Relaxed structures: P63mc AlN(10-10) on R-3c AlF3(01-12)

3 cells of AlN(10-10) on 2 of AlF3(01-12), with [0001] along [01-1-1]; the film is strained by +3.1% and +0.5% in the plane and −1.1% along its normal. The learned potential PET-MAD placed the film on the substrate, for up to three pairs of terminations. DFT then relaxed up to 6 Å on each side of the interface, with the rest of the substrate held and the rest of the film rigid, and the same atoms of each slab alone.

The strained slab of P63mc AlN(10-10) alone (42 Al and 42 N atoms), relaxed in r2SCAN+rVV10:
84
Lattice="0 4.9969 0 -9.5902 0 0 0 0 30.24" pbc="T T F"
N -9.474 4.939 6.802
N -6.278 4.939 6.802
N -3.081 4.939 6.802
Al -9.474 3.179 6.975
Al -6.278 3.179 6.975
Al -3.081 3.179 6.975
Al -7.876 0.528 7.509
Al -4.679 0.528 7.509
Al -1.482 0.528 7.509
N -7.876 2.443 7.561
N -4.679 2.443 7.561
N -1.482 2.443 7.561
Al -7.876 3.074 9.407
Al -4.679 3.074 9.407
Al -1.482 3.074 9.407
N -7.876 4.971 9.393
N -4.679 4.971 9.393
N -1.482 4.971 9.392
Al -9.474 0.551 10.227
Al -6.278 0.551 10.227
Al -3.081 0.551 10.227
N -9.474 2.469 10.223
N -6.277 2.469 10.223
N -3.081 2.469 10.223
Al -9.474 3.064 12.027
Al -6.277 3.064 12.027
Al -3.08 3.064 12.027
N -9.474 4.975 12.04
N -6.278 4.975 12.04
N -3.081 4.975 12.04
Al -7.876 0.566 12.899
Al -4.679 0.566 12.899
Al -1.482 0.566 12.899
N -7.876 2.476 12.886
N -4.679 2.476 12.886
N -1.482 2.476 12.886
Al -7.876 3.064 14.684
Al -4.679 3.064 14.684
Al -1.482 3.064 14.684
N -7.876 4.975 14.697
N -4.679 4.975 14.697
N -1.482 4.975 14.697
N -9.474 2.476 15.544
N -6.277 2.476 15.544
N -3.08 2.476 15.544
Al -9.474 0.566 15.557
Al -6.278 0.566 15.557
Al -3.081 0.566 15.557
Al -9.474 3.064 17.342
Al -6.277 3.064 17.342
Al -3.08 3.064 17.342
N -9.474 4.975 17.354
N -6.278 4.975 17.354
N -3.081 4.975 17.354
Al -7.876 0.566 18.214
Al -4.679 0.566 18.214
Al -1.482 0.566 18.214
N -7.876 2.476 18.201
N -4.679 2.476 18.201
N -1.482 2.476 18.201
Al -7.877 3.05 20.006
Al -4.68 3.05 20.006
Al -1.483 3.05 20.006
N -7.877 4.968 20.018
N -4.68 4.968 20.018
N -1.484 4.968 20.018
Al -9.475 0.578 20.826
Al -6.278 0.578 20.826
Al -3.082 0.578 20.826
N -9.475 2.476 20.846
N -6.278 2.476 20.846
N -3.082 2.476 20.846
Al -9.475 3.032 22.726
Al -6.278 3.032 22.726
Al -3.081 3.032 22.726
N -9.476 4.948 22.685
N -6.279 4.948 22.685
N -3.083 4.948 22.685
Al -7.878 0.685 23.265
Al -4.681 0.685 23.265
Al -1.485 0.685 23.265
N -7.877 2.446 23.434
N -4.68 2.446 23.434
N -1.483 2.446 23.434
